Relaxed surfaces of Nd3Ir (Pnma)

Miller indices refer to the conventional cell with roughly a = 7.4 Å, b = 9.9 Å, c = 6.6 Å. A slab's termination, or an adsorbate's site, needn't be the most stable one. Unless it was free, the lattice is the bulk crystal's, which may come from another functional.

A (010) slab (4 Ir and 12 Nd atoms, net moment 2.2 μB), relaxed in r2SCAN with the first 8 atoms held:
16
Lattice="6.5772 0 0 0 7.3477 0 0 0 24.1012" pbc="T T F"
Nd 4.497 1.227 6.685
Nd 5.369 4.901 6.685
Nd 1.011 0.288 8.17
Nd 2.278 3.961 8.17
Ir 6.172 2.814 8.473
Ir 3.694 6.488 8.473
Nd 4.443 1.334 10.229
Nd 5.423 5.008 10.229
Nd 1.16 2.351 11.367
Nd 2.136 6.026 11.364
Ir 2.897 0.867 13.126
Ir 0.422 4.541 13.136
Nd 4.303 3.396 13.416
Nd 5.587 7.066 13.416
Nd 1.214 2.451 14.913
Nd 2.11 6.129 14.917

A (010) slab with O added as an adsorbate (4 Ir, 12 Nd and 1 O atoms, net moment 1.9 μB), relaxed in r2SCAN with the first 8 atoms held:
17
Lattice="6.5772 0 0 0 7.3477 0 0 0 24.1012" pbc="T T F"
Nd 4.497 1.227 6.685
Nd 5.369 4.901 6.685
Nd 1.011 0.288 8.17
Nd 2.278 3.961 8.17
Ir 6.172 2.814 8.473
Ir 3.694 6.488 8.473
Nd 4.443 1.334 10.229
Nd 5.423 5.008 10.229
Nd 1.164 2.333 11.401
Nd 2.147 6.011 11.386
Ir 0.281 4.493 13.047
Ir 2.913 0.803 13.119
Nd 5.585 7.016 13.364
Nd 4.284 3.325 13.567
Nd 1.324 2.406 14.987
Nd 2.028 5.911 14.953
O 2.954 3.902 15.345

A (010) slab with O2H added as an adsorbate (1 H, 4 Ir, 12 Nd and 2 O atoms, net moment 0.7 μB), relaxed in r2SCAN with the first 8 atoms held:
19
Lattice="6.5772 0 0 0 7.3477 0 0 0 24.1012" pbc="T T F"
Nd 4.497 1.227 6.685
Nd 5.369 4.901 6.685
Nd 1.011 0.288 8.17
Nd 2.278 3.961 8.17
Ir 6.172 2.814 8.473
Ir 3.694 6.488 8.473
Nd 4.443 1.334 10.229
Nd 5.423 5.008 10.229
Nd 1.122 2.352 11.45
Nd 2.139 6.012 11.466
Ir 2.994 0.86 13.005
Ir 0.339 4.505 13.066
Nd 4.298 3.409 13.34
Nd 5.614 7.008 13.384
Nd 1.449 2.252 15.265
Nd 2.163 6.368 15.269
O 6.533 0.33 15.44
H 6.026 0.224 16.255
O 2.558 0.799 16.404

A (010) slab (4 Ir and 12 Nd atoms), relaxed in RPBE:
16
Lattice="6.6325 0 0 0 7.45 0 0 0 24.2137" pbc="T T F"
Nd 1.176 2.486 7.886
Nd 2.14 6.21 7.886
Nd 4.324 3.438 9.52
Nd 5.624 7.163 9.52
Ir 2.847 0.888 9.654
Ir 0.469 4.613 9.654
Nd 1.139 2.388 11.478
Nd 2.177 6.113 11.478
Nd 4.455 1.337 12.736
Nd 5.493 5.062 12.736
Ir 6.163 2.837 14.56
Ir 3.786 6.562 14.56
Nd 1.008 0.287 14.694
Nd 2.308 4.012 14.694
Nd 4.493 1.239 16.328
Nd 5.456 4.964 16.328

A (010) slab with H added as an adsorbate (1 H, 4 Ir and 12 Nd atoms), relaxed in RPBE with the first 10 atoms held:
17
Lattice="6.6325 0 0 0 7.45 0 0 0 24.2137" pbc="T T F"
Nd 1.176 2.486 6.636
Nd 2.14 6.21 6.636
Nd 4.324 3.438 8.27
Nd 5.624 7.163 8.27
Ir 2.847 0.888 8.404
Ir 0.469 4.613 8.404
Nd 1.139 2.388 10.228
Nd 2.177 6.113 10.228
Nd 4.455 1.337 11.486
Nd 5.493 5.062 11.486
Ir 6.277 2.861 13.233
Ir 3.821 6.56 13.306
Nd 1.052 0.294 13.407
Nd 2.368 3.987 13.552
Nd 4.558 1.334 15.043
Nd 5.415 4.951 15.091
H 3.609 3.509 15.574

A (010) slab with H added as an adsorbate (1 H, 4 Ir and 12 Nd atoms), relaxed in RPBE with the first 10 atoms held:
17
Lattice="6.6325 0 0 0 7.45 0 0 0 24.2137" pbc="T T F"
Nd 1.176 2.486 6.636
Nd 2.14 6.21 6.636
Nd 4.324 3.438 8.27
Nd 5.624 7.163 8.27
Ir 2.847 0.888 8.404
Ir 0.469 4.613 8.404
Nd 1.139 2.388 10.228
Nd 2.177 6.113 10.228
Nd 4.455 1.337 11.486
Nd 5.493 5.062 11.486
Ir 6.226 2.85 13.253
Nd 0.987 0.258 13.393
Nd 2.421 3.96 13.433
Ir 3.952 6.556 13.574
H 2.59 6.141 14.55
Nd 4.592 1.288 15.127
Nd 5.688 4.934 15.114

A (010) slab with OH added as an adsorbate (1 H, 4 Ir, 12 Nd and 1 O atoms), relaxed in RPBE with the first 10 atoms held:
18
Lattice="6.6325 0 0 0 7.45 0 0 0 24.2137" pbc="T T F"
Nd 1.176 2.486 6.636
Nd 2.14 6.21 6.636
Nd 4.324 3.438 8.27
Nd 5.624 7.163 8.27
Ir 2.847 0.888 8.404
Ir 0.469 4.613 8.404
Nd 1.139 2.388 10.228
Nd 2.177 6.113 10.228
Nd 4.455 1.337 11.486
Nd 5.493 5.062 11.486
Ir 6.318 2.872 13.237
Ir 3.839 6.562 13.314
Nd 1.072 0.295 13.38
Nd 2.403 3.992 13.541
Nd 4.633 1.312 15.056
Nd 5.464 4.969 15.103
O 3.646 3.474 15.796
H 3.035 3.66 16.529

A (010) slab with N added as an adsorbate (4 Ir, 1 N and 12 Nd atoms, net moment 1.7 μB), relaxed in r2SCAN with the first 8 atoms held:
17
Lattice="6.5772 0 0 0 7.3477 0 0 0 24.1012" pbc="T T F"
Nd 4.497 1.227 6.685
Nd 5.369 4.901 6.685
Nd 1.011 0.288 8.17
Nd 2.278 3.961 8.17
Ir 6.172 2.814 8.473
Ir 3.694 6.488 8.473
Nd 4.443 1.334 10.229
Nd 5.423 5.008 10.229
Nd 1.164 2.356 11.406
Nd 2.16 6.029 11.38
Ir 0.271 4.535 12.993
Ir 2.946 0.809 13.061
Nd 5.598 7.018 13.357
Nd 4.318 3.315 13.597
Nd 1.374 2.438 15.037
Nd 2.032 5.914 15.002
N 2.961 3.943 15.312

A (010) slab with CO added as an adsorbate (1 C, 4 Ir, 12 Nd and 1 O atoms, net moment 1 μB), relaxed in r2SCAN with the first 8 atoms held:
18
Lattice="6.5772 0 0 0 7.3477 0 0 0 24.1012" pbc="T T F"
Nd 4.497 1.227 6.685
Nd 5.369 4.901 6.685
Nd 1.011 0.288 8.17
Nd 2.278 3.961 8.17
Ir 6.172 2.814 8.473
Ir 3.694 6.488 8.473
Nd 4.443 1.334 10.229
Nd 5.423 5.008 10.229
Nd 1.077 2.505 11.419
Nd 2.214 6.16 11.43
Ir 2.486 1.009 13.358
Nd 4.113 3.429 13.42
Ir 0.943 4.57 13.38
Nd 5.819 6.985 13.489
C 3.978 0.979 14.752
O 5.12 1.735 14.854
Nd 0.751 2.476 15.138
Nd 2.513 6.311 15.199

A (010) slab with N added as an adsorbate (4 Ir, 1 N and 12 Nd atoms), relaxed in RPBE with the first 10 atoms held:
17
Lattice="6.6325 0 0 0 7.45 0 0 0 24.2137" pbc="T T F"
Nd 1.176 2.486 6.636
Nd 2.14 6.21 6.636
Nd 4.324 3.438 8.27
Nd 5.624 7.163 8.27
Ir 2.847 0.888 8.404
Ir 0.469 4.613 8.404
Nd 1.139 2.388 10.228
Nd 2.177 6.113 10.228
Nd 4.455 1.337 11.486
Nd 5.493 5.062 11.486
Ir 3.597 6.552 13.109
Ir 6.206 2.884 13.212
Nd 2.28 4.041 13.351
Nd 1.012 0.342 13.664
Nd 5.363 5.179 15.137
Nd 4.682 1.197 15.156
N 6.311 7.158 15.427

A (010) slab with N added as an adsorbate (4 Ir, 1 N and 12 Nd atoms), relaxed in RPBE with the first 10 atoms held:
17
Lattice="6.6325 0 0 0 7.45 0 0 0 24.2137" pbc="T T F"
Nd 1.176 2.486 6.636
Nd 2.14 6.21 6.636
Nd 4.324 3.438 8.27
Nd 5.624 7.163 8.27
Ir 2.847 0.888 8.404
Ir 0.469 4.613 8.404
Nd 1.139 2.388 10.228
Nd 2.177 6.113 10.228
Nd 4.455 1.337 11.486
Nd 5.493 5.062 11.486
Ir 3.7 6.622 13.243
Ir 5.964 2.73 13.363
Nd 2.192 4.073 13.396
N 0.352 5.467 13.392
Nd 1.015 0.23 13.543
Nd 5.487 5.059 15.023
Nd 4.454 1.212 15.107

A (010) slab with H added as an adsorbate (1 H, 4 Ir and 12 Nd atoms, net moment 2 μB), relaxed in r2SCAN with the first 8 atoms held:
17
Lattice="6.5772 0 0 0 7.3477 0 0 0 24.1012" pbc="T T F"
Nd 4.497 1.227 6.685
Nd 5.369 4.901 6.685
Nd 1.011 0.288 8.17
Nd 2.278 3.961 8.17
Ir 6.172 2.814 8.473
Ir 3.694 6.488 8.473
Nd 4.443 1.334 10.229
Nd 5.423 5.008 10.229
Nd 1.149 2.332 11.387
Nd 2.12 6.016 11.373
Ir 2.946 0.824 13.111
Ir 0.41 4.517 13.129
Nd 4.32 3.372 13.387
Nd 5.593 7.064 13.486
Nd 1.245 2.323 14.907
Nd 2.027 6.072 14.928
H 0.283 0.204 15.451

A (010) slab with S added as an adsorbate (4 Ir, 12 Nd and 1 S atoms, net moment 1.9 μB), relaxed in r2SCAN with the first 8 atoms held:
17
Lattice="6.5772 0 0 0 7.3477 0 0 0 24.1012" pbc="T T F"
Nd 4.497 1.227 6.685
Nd 5.369 4.901 6.685
Nd 1.011 0.288 8.17
Nd 2.278 3.961 8.17
Ir 6.172 2.814 8.473
Ir 3.694 6.488 8.473
Nd 4.443 1.334 10.229
Nd 5.423 5.008 10.229
Nd 1.147 2.354 11.406
Nd 2.132 6.014 11.405
Ir 2.955 0.824 13.095
Ir 0.406 4.511 13.144
Nd 4.326 3.335 13.353
Nd 5.605 7.039 13.503
Nd 1.348 2.394 14.978
Nd 2.067 6.106 15.023
S 0 0.25 16.056

A (010) slab (8 Ir and 24 Nd atoms, net moment 3 μB), relaxed in r2SCAN:
32
Lattice="6.5772 0 0 0 7.3477 0 0 0 33.9977" pbc="T T F"
Nd 4.499 1.264 7.931
Nd 5.366 4.938 7.931
Nd 1.01 0.317 9.448
Nd 2.279 3.991 9.448
Ir 6.165 2.847 9.725
Ir 3.701 6.521 9.725
Nd 4.451 1.345 11.472
Nd 5.415 5.019 11.472
Nd 1.164 2.408 12.661
Nd 2.125 6.082 12.661
Ir 2.922 0.879 14.47
Ir 0.367 4.553 14.47
Nd 4.227 3.404 14.578
Nd 5.639 7.078 14.578
Nd 1.145 2.423 16.293
Nd 2.144 6.097 16.293
Nd 4.433 1.25 17.705
Nd 5.433 4.924 17.705
Nd 0.939 0.269 19.419
Nd 2.35 3.943 19.419
Ir 6.21 2.795 19.528
Ir 3.656 6.468 19.528
Nd 4.453 1.266 21.336
Nd 5.413 4.94 21.336
Nd 1.163 2.329 22.526
Nd 2.126 6.003 22.526
Ir 2.876 0.827 24.272
Ir 0.413 4.501 24.272
Nd 4.298 3.357 24.55
Nd 5.568 7.031 24.55
Nd 1.211 2.41 26.067
Nd 2.078 6.083 26.067

A (031) slab (16 Ir and 48 Nd atoms, net moment 7.4 μB), relaxed in r2SCAN:
64
Lattice="7.3477 0 0 0 22.0745 0 0 0 26.1864" pbc="T T F"
Nd 2.407 1.624 8.244
Nd 3.386 5.374 8.247
Nd 1.267 12.661 8.244
Nd 0.287 16.411 8.247
Ir 0.989 6.705 8.517
Ir 2.684 17.742 8.517
Nd 5.997 0.838 8.557
Nd 2.383 9.134 8.55
Nd 5.024 11.875 8.557
Nd 1.291 20.171 8.55
Nd 7.065 4.24 8.901
Nd 3.957 15.277 8.901
Nd 6.093 8.141 9.21
Nd 4.929 19.178 9.21
Ir 4.485 3.143 9.682
Ir 6.537 14.181 9.682
Ir 0.835 0.558 10.29
Ir 2.839 11.595 10.29
Nd 1.338 6.657 11.32
Nd 0.28 10.655 11.262
Nd 2.335 17.694 11.32
Nd 3.393 21.693 11.262
Nd 2.304 3.027 11.517
Nd 1.37 14.064 11.517
Nd 4.945 5.692 11.682
Nd 6.076 16.729 11.682
Nd 6.099 2.191 11.883
Nd 3.989 9.43 11.943
Nd 4.923 13.229 11.883
Nd 7.032 20.467 11.943
Ir 6.497 8.179 12.28
Ir 4.525 19.216 12.28
Ir 2.823 5.853 13.907
Ir 0.851 16.89 13.907
Nd 0.315 4.602 14.243
Nd 3.358 15.639 14.243
Nd 1.249 0.803 14.303
Nd 2.425 11.84 14.303
Nd 1.271 8.34 14.505
Nd 2.403 19.377 14.505
Nd 5.977 11.005 14.67
Nd 5.044 22.042 14.67
Nd 3.954 3.376 14.925
Nd 5.012 7.374 14.866
Nd 7.067 14.414 14.925
Nd 6.009 18.412 14.866
Ir 6.513 2.436 15.897
Ir 4.508 13.473 15.897
Ir 0.811 10.888 16.505
Ir 2.863 21.926 16.505
Nd 2.419 5.891 16.976
Nd 1.255 16.928 16.976
Nd 3.391 9.792 17.285
Nd 0.283 20.829 17.285
Nd 1.35 2.157 17.63
Nd 6.057 4.898 17.636
Nd 2.323 13.194 17.63
Nd 4.965 15.935 17.636
Ir 4.663 7.326 17.67
Ir 6.358 18.364 17.67
Nd 4.94 1.37 17.943
Nd 7.06 8.658 17.94
Nd 6.081 12.407 17.943
Nd 3.961 19.695 17.94

A (021) slab (12 Ir and 36 Nd atoms, net moment 2.5 μB), relaxed in r2SCAN with the first 18 atoms held:
48
Lattice="7.3477 0 0 0 16.4615 0 0 0 26.9207" pbc="T T F"
Nd 6.094 3.849 11.252
Nd 2.42 13.653 11.714
Nd 7.064 16.421 11.905
Ir 2.793 7.745 12.24
Nd 6.094 12.87 12.303
Nd 1.254 10.235 12.64
Ir 4.554 15.36 12.704
Nd 0.284 6.684 13.039
Nd 4.927 9.451 13.229
Nd 1.254 2.795 13.691
Nd 3.957 5.563 13.882
Ir 0.88 13.348 14.217
Nd 4.927 2.011 14.281
Nd 2.42 15.838 14.617
Ir 6.467 4.501 14.681
Nd 3.39 12.286 15.016
Nd 6.094 15.054 15.207
Nd 2.42 8.397 15.668
Nd 2.298 2.79 7.725
Nd 6.699 5.191 7.933
Nd 6.009 1.774 8.241
Nd 1.354 15.649 8.594
Ir 4.458 4.16 9.032
Nd 0.315 11.852 8.975
Ir 2.733 13.202 8.974
Nd 4.985 14.732 9.411
Nd 1.155 8.096 9.798
Nd 3.976 10.816 9.806
Ir 0.859 1.893 9.977
Nd 4.89 7.294 10.256
Nd 2.269 4.663 10.696
Ir 6.493 9.956 10.803
Nd 3.419 1.171 10.989
Nd 7.093 11.075 15.932
Ir 2.82 2.29 16.118
Nd 5.943 7.583 16.225
Nd 1.217 4.952 16.664
Ir 4.533 10.353 16.944
Nd 0.302 1.431 17.115
Nd 4.829 4.15 17.123
Nd 1.312 13.976 17.51
Nd 3.988 0.394 17.945
Ir 0.784 8.086 17.888
Ir 6.406 15.506 17.947
Nd 5.028 13.059 18.327
Nd 2.335 10.472 18.68
Nd 3.026 7.055 18.988
Nd 5.971 9.456 19.196
